Relaxed structures: Pm-3m LaPb3(110) on Im-3m Ta(110)

2 cells of LaPb3(110) on 9 of Ta(110), with [1-1-1] along [1-15]; the film is strained by +0.4% and +0.4% in the plane and −0.1% along its normal. The learned potential PET-MAD placed the film on the substrate, for up to three pairs of terminations. DFT then relaxed up to 6 Å on each side of the interface, with the rest of the substrate held and the rest of the film rigid, and the same atoms of each slab alone.

The interface (8 La, 24 Pb and 45 Ta atoms), relaxed in r2SCAN+rVV10:
77
Lattice="-2.8527 -8.0687 0 8.5581 0 0 0 0 38.4" pbc="T T F"
Ta -0.95 -5.382 7.331
Ta 1.902 -5.382 7.331
Ta 4.755 -5.382 7.331
Ta 0.951 -2.692 7.331
Ta 3.804 -2.692 7.331
Ta 6.657 -2.692 7.331
Ta 0.001 -0.003 7.331
Ta 2.853 -0.003 7.331
Ta 5.706 -0.003 7.331
Ta -1.902 -6.725 9.537
Ta 0.951 -6.725 9.537
Ta 3.804 -6.725 9.537
Ta 0 -4.035 9.537
Ta 2.853 -4.035 9.537
Ta 5.706 -4.035 9.537
Ta 1.902 -1.346 9.537
Ta 4.755 -1.346 9.537
Ta 7.608 -1.346 9.537
Ta -0.951 -5.379 11.901
Ta 1.902 -5.379 11.901
Ta 4.755 -5.379 11.901
Ta 0.951 -2.69 11.901
Ta 3.804 -2.69 11.901
Ta 6.656 -2.69 11.901
Ta 0 0 11.901
Ta 2.853 0 11.901
Ta 5.705 0 11.901
Ta -1.907 -6.74 14.178
Ta 0.935 -6.733 14.226
Ta 3.812 -6.702 14.19
Ta -0.002 -4.035 14.185
Ta 2.851 -4.032 14.186
Ta 5.704 -4.033 14.236
Ta 7.596 -1.365 14.192
Ta 1.915 -1.334 14.226
Ta 4.757 -1.327 14.179
Ta 2.862 -7.989 16.438
Ta -1.022 -5.397 16.418
Ta 3.869 -2.671 16.421
Ta -0.012 -0.073 16.441
Ta 1.895 -5.349 16.523
Ta 0.95 -2.715 16.522
Ta 4.712 -5.377 16.591
Ta 6.691 -2.689 16.594
Ta 2.85 0 16.608
Pb -2.298 -6.723 18.87
Pb 5.134 -1.327 18.867
Pb 0.137 -4.828 19.026
Pb 2.697 -3.212 19.032
Pb 3.119 -6.364 19.257
Pb -0.281 -1.682 19.26
La 5.698 -4.021 20.65
La 0.002 -8.043 20.808
Pb 5.672 -7.049 22.393
Pb 0.027 -4.985 22.391
Pb 2.814 -3.041 22.392
Pb 5.731 -0.983 22.39
Pb -0.005 -8.05 24.07
La 2.848 -6.033 24.07
Pb 5.701 -4.015 24.07
La -0.005 -1.998 24.07
Pb 5.701 -7.041 25.808
Pb -0.005 -5.024 25.808
Pb 2.848 -3.007 25.808
Pb 5.701 -0.99 25.808
Pb 2.85 -6.039 27.38
Pb -0.003 -2.004 27.38
La -0.011 -8.049 27.49
La 5.695 -4.015 27.49
Pb 5.82 -6.958 29.408
Pb -0.132 -5.113 29.399
Pb 2.967 -2.923 29.408
Pb 5.574 -1.079 29.399
La 2.84 -6.033 30.587
La -0.012 -1.999 30.587
Pb -0.001 -8.057 31.128
Pb 5.705 -4.022 31.128

The strained slab of Pm-3m LaPb3(110) alone (8 La and 24 Pb atoms), relaxed in r2SCAN+rVV10:
32
Lattice="-2.8527 -8.0687 0 8.5581 0 0 0 0 25.6" pbc="T T F"
Pb 5.594 -7.108 6.698
Pb 0.113 -4.931 6.699
Pb 2.741 -3.074 6.698
Pb 5.819 -0.897 6.699
Pb 2.853 -6.02 8.087
Pb 0.001 -1.986 8.087
La 0 -8.038 8.537
La 5.706 -4.003 8.537
Pb 5.702 -7.032 10.099
Pb 0.004 -5.01 10.098
Pb 2.849 -2.998 10.099
Pb 5.709 -0.976 10.098
Pb -0.001 -8.04 11.831
La 2.852 -6.023 11.831
Pb 5.704 -4.006 11.831
La -0.001 -1.989 11.831
Pb 5.704 -7.032 13.568
Pb -0.001 -5.015 13.568
Pb 2.852 -2.998 13.568
Pb 5.704 -0.98 13.568
Pb 2.854 -6.029 15.141
Pb 0.001 -1.995 15.141
La -0.007 -8.04 15.251
La 5.698 -4.006 15.251
Pb 5.824 -6.948 17.168
Pb -0.128 -5.104 17.159
Pb 2.971 -2.914 17.168
Pb 5.577 -1.07 17.159
La 2.844 -6.024 18.347
La -0.009 -1.99 18.347
Pb 0.003 -8.047 18.889
Pb 5.708 -4.013 18.889

The interface (8 La, 24 Pb and 45 Ta atoms), relaxed in r2SCAN+rVV10:
77
Lattice="-2.8527 -8.0687 0 8.5581 0 0 0 0 38.4" pbc="T T F"
Ta -0.95 -5.382 7.077
Ta 1.902 -5.382 7.077
Ta 4.755 -5.382 7.077
Ta 0.951 -2.692 7.077
Ta 3.804 -2.692 7.077
Ta 6.657 -2.692 7.077
Ta 0.001 -0.003 7.077
Ta 2.853 -0.003 7.077
Ta 5.706 -0.003 7.077
Ta -1.902 -6.725 9.283
Ta 0.951 -6.725 9.283
Ta 3.804 -6.725 9.283
Ta 0 -4.035 9.283
Ta 2.853 -4.035 9.283
Ta 5.706 -4.035 9.283
Ta 1.902 -1.346 9.283
Ta 4.755 -1.346 9.283
Ta 7.608 -1.346 9.283
Ta -0.951 -5.379 11.647
Ta 1.902 -5.379 11.647
Ta 4.755 -5.379 11.647
Ta 0.951 -2.69 11.647
Ta 3.804 -2.69 11.647
Ta 6.656 -2.69 11.647
Ta 0 0 11.647
Ta 2.853 0 11.647
Ta 5.705 0 11.647
Ta -1.929 -6.754 13.889
Ta 0.003 -4.03 13.94
Ta 5.696 -4.018 13.925
Ta 4.739 -1.329 13.922
Ta 7.59 -1.337 13.937
Ta 0.957 -6.724 13.963
Ta 3.796 -6.706 13.966
Ta 2.85 -4.028 13.996
Ta 1.906 -1.342 13.958
Ta -0.984 -5.537 16.104
Ta 4.78 -5.253 16.242
Ta 6.643 -2.712 16.156
Ta 5.626 -0.024 16.239
Ta 0.986 -2.639 16.255
Ta 3.849 -2.572 16.277
Ta 2.868 0 16.297
Ta 8.524 -0.011 16.251
Ta 1.89 -5.375 16.352
Pb -0.318 -4.097 18.42
Pb 4.161 -6.902 18.534
Pb 3.137 -3.92 18.822
Pb 1.303 -0.794 18.818
La 6.082 -1.982 19.312
La 0.909 -6.738 19.587
Pb 6.298 -5.47 21.075
Pb 0.66 -3.399 21.275
Pb 3.491 -1.459 21.422
Pb 3.584 -7.471 21.501
Pb 6.385 -2.546 22.847
Pb 0.574 -6.438 22.955
La 3.478 -4.465 23.055
La 0.663 -0.434 23.056
Pb 3.492 -7.488 24.745
Pb 6.345 -5.471 24.745
Pb 0.639 -3.453 24.745
Pb 3.492 -1.436 24.745
Pb 3.47 -4.484 26.41
Pb 0.618 -0.45 26.41
La 0.615 -6.493 26.451
La 6.32 -2.458 26.451
Pb 3.493 -7.483 28.168
Pb 6.479 -5.377 28.242
Pb 0.64 -3.449 28.168
Pb 3.626 -1.342 28.242
La 3.456 -4.481 29.732
La 0.603 -0.447 29.732
Pb 0.597 -6.51 30.305
Pb 6.302 -2.476 30.305
Pb 6.269 -5.517 31.375
Pb 3.416 -1.483 31.375

The strained slab of Pm-3m LaPb3(110) alone (8 La and 24 Pb atoms), relaxed in r2SCAN+rVV10:
32
Lattice="-2.8527 -8.0687 0 8.5581 0 0 0 0 26.88" pbc="T T F"
Pb 3.525 -7.44 6.819
Pb 0.673 -3.405 6.821
Pb 3.528 -4.413 7.924
Pb 0.675 -0.378 7.924
La 0.642 -6.455 8.433
La 6.348 -2.42 8.434
Pb 3.638 -7.362 9.945
Pb 0.785 -3.329 9.946
Pb 6.388 -5.418 10.075
Pb 3.534 -1.384 10.074
Pb 0.652 -6.448 11.719
Pb 6.357 -2.414 11.719
La 3.482 -4.449 11.768
La 0.629 -0.414 11.768
Pb 3.531 -7.438 13.45
Pb 6.384 -5.421 13.45
Pb 0.679 -3.404 13.45
Pb 3.532 -1.386 13.45
Pb 3.51 -4.435 15.115
Pb 0.657 -0.4 15.115
La 0.654 -6.443 15.156
La 6.359 -2.409 15.156
Pb 3.532 -7.434 16.874
Pb 6.518 -5.327 16.948
Pb 0.68 -3.399 16.874
Pb 3.666 -1.292 16.948
La 3.495 -4.432 18.437
La 0.642 -0.397 18.437
Pb 0.636 -6.461 19.011
Pb 6.342 -2.426 19.011
Pb 6.308 -5.467 20.08
Pb 3.455 -1.433 20.08

The interface (8 La, 24 Pb and 45 Ta atoms), relaxed in r2SCAN+rVV10:
77
Lattice="-2.8527 -8.0687 0 8.5581 0 0 0 0 38.4" pbc="T T F"
Ta -0.95 -5.382 7.335
Ta 1.902 -5.382 7.335
Ta 4.755 -5.382 7.335
Ta 0.951 -2.692 7.335
Ta 3.804 -2.692 7.335
Ta 6.657 -2.692 7.335
Ta 0.001 -0.003 7.335
Ta 2.853 -0.003 7.335
Ta 5.706 -0.003 7.335
Ta -1.902 -6.725 9.541
Ta 0.951 -6.725 9.541
Ta 3.804 -6.725 9.541
Ta 0 -4.035 9.541
Ta 2.853 -4.035 9.541
Ta 5.706 -4.035 9.541
Ta 1.902 -1.346 9.541
Ta 4.755 -1.346 9.541
Ta 7.608 -1.346 9.541
Ta -0.951 -5.379 11.905
Ta 1.902 -5.379 11.905
Ta 4.755 -5.379 11.905
Ta 0.951 -2.69 11.905
Ta 3.804 -2.69 11.905
Ta 6.656 -2.69 11.905
Ta 0 0 11.905
Ta 2.853 0 11.905
Ta 5.705 0 11.905
Ta -1.923 -6.722 14.217
Ta 0.953 -6.703 14.181
Ta 3.798 -6.734 14.245
Ta -0.007 -4.031 14.227
Ta 2.844 -4.041 14.247
Ta 5.707 -4.029 14.188
Ta 1.894 -1.358 14.171
Ta 4.764 -1.352 14.177
Ta 7.622 -1.328 14.243
Ta -0.021 -8.059 16.285
Ta -1.014 -5.388 16.482
Ta 4.713 -5.346 16.486
Ta 1.024 -2.672 16.522
Ta 6.693 -2.702 16.475
Ta 3.908 -2.638 16.497
Ta 5.673 -0.09 16.519
Ta 5.719 -7.982 16.616
Ta 1.815 -5.445 16.574
Pb 3.44 -6.729 18.99
Pb 2.614 -3.649 18.975
Pb -0.318 -1.805 19.012
La 2.991 -0.226 19.206
La 5.913 -4.261 19.379
Pb 0.304 -5.216 20.749
Pb 5.983 -7.235 20.935
Pb 5.685 -1.323 21.005
La 3.044 -6.247 22.491
La 0.165 -2.241 22.499
Pb 3.011 -0.219 22.585
Pb 5.875 -4.251 22.655
Pb 5.898 -7.255 24.246
Pb 0.193 -5.238 24.246
Pb 3.045 -3.221 24.246
Pb 5.898 -1.204 24.246
Pb 3.045 -6.247 25.983
La 5.898 -4.229 25.983
Pb 0.193 -2.212 25.983
La 3.045 -0.195 25.983
Pb 5.918 -7.241 27.729
Pb 0.182 -5.245 27.728
Pb 3.065 -3.207 27.729
Pb 5.887 -1.211 27.728
La 3.045 -6.244 29.342
La 0.192 -2.21 29.342
Pb 5.903 -4.227 29.681
Pb 3.051 -0.193 29.681
Pb 5.967 -7.202 31.09
Pb 0.13 -5.282 31.101
Pb 3.114 -3.167 31.09
Pb 5.835 -1.248 31.101

The strained slab of Pm-3m LaPb3(110) alone (8 La and 24 Pb atoms), relaxed in r2SCAN+rVV10:
32
Lattice="-2.8527 -8.0687 0 8.5581 0 0 0 0 25.6" pbc="T T F"
Pb 3.039 -6.258 6.778
Pb 0.186 -2.224 6.778
La 5.89 -4.24 7.197
La 3.038 -0.208 7.197
Pb 5.772 -7.351 8.45
Pb 0.307 -5.164 8.444
Pb 2.918 -3.318 8.449
Pb 6.014 -1.129 8.443
La 3.044 -6.254 10.358
Pb 5.896 -4.238 10.435
La 0.191 -2.22 10.358
Pb 3.043 -0.203 10.435
Pb 5.899 -7.261 12.035
Pb 0.193 -5.244 12.035
Pb 3.046 -3.227 12.035
Pb 5.899 -1.21 12.035
Pb 3.046 -6.253 13.773
La 5.899 -4.236 13.773
Pb 0.193 -2.218 13.773
La 3.046 -0.201 13.773
Pb 5.918 -7.247 15.518
Pb 0.182 -5.252 15.517
Pb 3.066 -3.213 15.518
Pb 5.888 -1.217 15.517
La 3.046 -6.25 17.131
La 0.193 -2.216 17.131
Pb 5.904 -4.234 17.471
Pb 3.051 -0.199 17.471
Pb 5.967 -7.208 18.88
Pb 0.13 -5.289 18.89
Pb 3.115 -3.174 18.88
Pb 5.836 -1.254 18.89
